Relaxed surfaces of HfSnO4 (P2/c)

Miller indices refer to the conventional cell with roughly a = 4.8 Å, b = 5.8 Å, c = 5.3 Å, beta = 90.5°. A slab's termination, or an adsorbate's site, needn't be the most stable one. Unless it was free, the lattice is the bulk crystal's, which may come from another functional.

A (111) slab (8 Hf, 32 O and 8 Sn atoms), relaxed in r2SCAN:
48
Lattice="7.1907 0 0 3.3111 6.7306 0 0 0 26.5026" pbc="T T F"
O 3.454 6.123 7.569
O 5.65 3.909 7.931
O 7.87 5.869 7.862
O 2.396 3.48 8.446
Hf 5.928 0.386 8.528
Sn 7.531 4.044 8.505
O 7.513 1.932 8.634
Hf 4.09 4.734 8.777
Sn 2.255 1.52 9.12
O 4.285 1.577 9.368
O 5.389 6.311 9.623
O 9.781 6.019 10.054
O 7.333 4.287 10.51
O 4.54 4.083 10.806
O 2.234 2.123 11.058
Sn 4.29 2.184 11.44
Hf 5.893 5.552 11.489
O 6.301 1.713 11.571
O 4.18 0.111 11.831
Hf 7.831 3.005 12.033
Sn 9.509 6.377 12.016
O 4.348 6.462 12.478
O 9.265 4.474 12.649
O 6.452 4.262 13.041
O 4.05 2.469 13.462
O 1.237 2.257 13.854
O 6.154 0.269 14.024
Sn 0.993 0.354 14.487
Hf 2.67 3.726 14.47
O 6.322 6.62 14.672
O 4.201 5.018 14.932
Hf 4.609 1.178 15.013
Sn 6.212 4.547 15.063
O 8.267 4.607 15.444
O 5.962 2.648 15.697
O 3.169 2.444 15.993
O 0.721 0.711 16.449
O 5.113 0.42 16.88
O 6.217 5.154 17.135
Sn 8.247 5.211 17.383
Hf 6.412 1.997 17.726
O 2.989 4.799 17.868
Sn 2.971 2.687 17.998
Hf 4.574 6.345 17.975
O 8.106 3.25 18.057
O 2.631 0.862 18.64
O 4.852 2.821 18.571
O 7.048 0.608 18.933

A (11-1) slab (8 Hf, 32 O and 8 Sn atoms), relaxed in r2SCAN:
48
Lattice="7.0526 0 0 -3.2365 6.7668 0 0 0 26.6117" pbc="T T F"
O 2.055 4.846 7.791
O -0.956 5.446 7.881
O 4.415 2.87 7.979
O 0.543 2.311 8.468
Hf 2.573 3.107 8.629
Sn 0.849 6.181 8.61
O 2.727 0.946 8.82
Sn -1.058 3.623 8.895
Hf 0.836 0.137 9.005
O 5.76 0.329 9.394
O 4.492 5.027 9.78
O 0.372 4.788 10.047
O 2.696 3.113 10.636
O 5.55 2.829 10.826
O 0.827 0.782 10.951
Hf 5.814 0.918 11.456
O 3.814 0.402 11.606
Sn 4.186 4.262 11.615
O 2.661 5.59 11.936
Hf 0.684 5.014 12.028
Sn 2.309 1.689 12.055
O -1.322 5.154 12.552
O 0.868 3.103 12.727
O 3.673 2.912 13.095
O 6.036 1.132 13.516
O 1.789 0.941 13.885
O 0.743 5.657 14.06
Sn 0.348 2.355 14.557
Hf -1.264 5.797 14.584
O 3.812 5.221 14.676
O -1.157 3.642 15.006
Sn 2.287 6.549 14.996
Hf 3.896 3.127 15.156
O 1.83 3.262 15.66
O 4.16 1.215 15.786
O -0.039 0.931 15.976
O -0.951 6.023 16.564
O 1.981 5.784 16.831
O 3.949 3.716 17.217
Hf 1.821 3.907 17.607
Sn 3.715 0.421 17.717
O -0.07 3.098 17.792
Hf 0.084 0.937 17.983
Sn -1.429 4.63 18.002
O 2.114 1.733 18.144
O 5.295 1.174 18.633
O 0.376 5.365 18.731
O -2.634 5.965 18.821
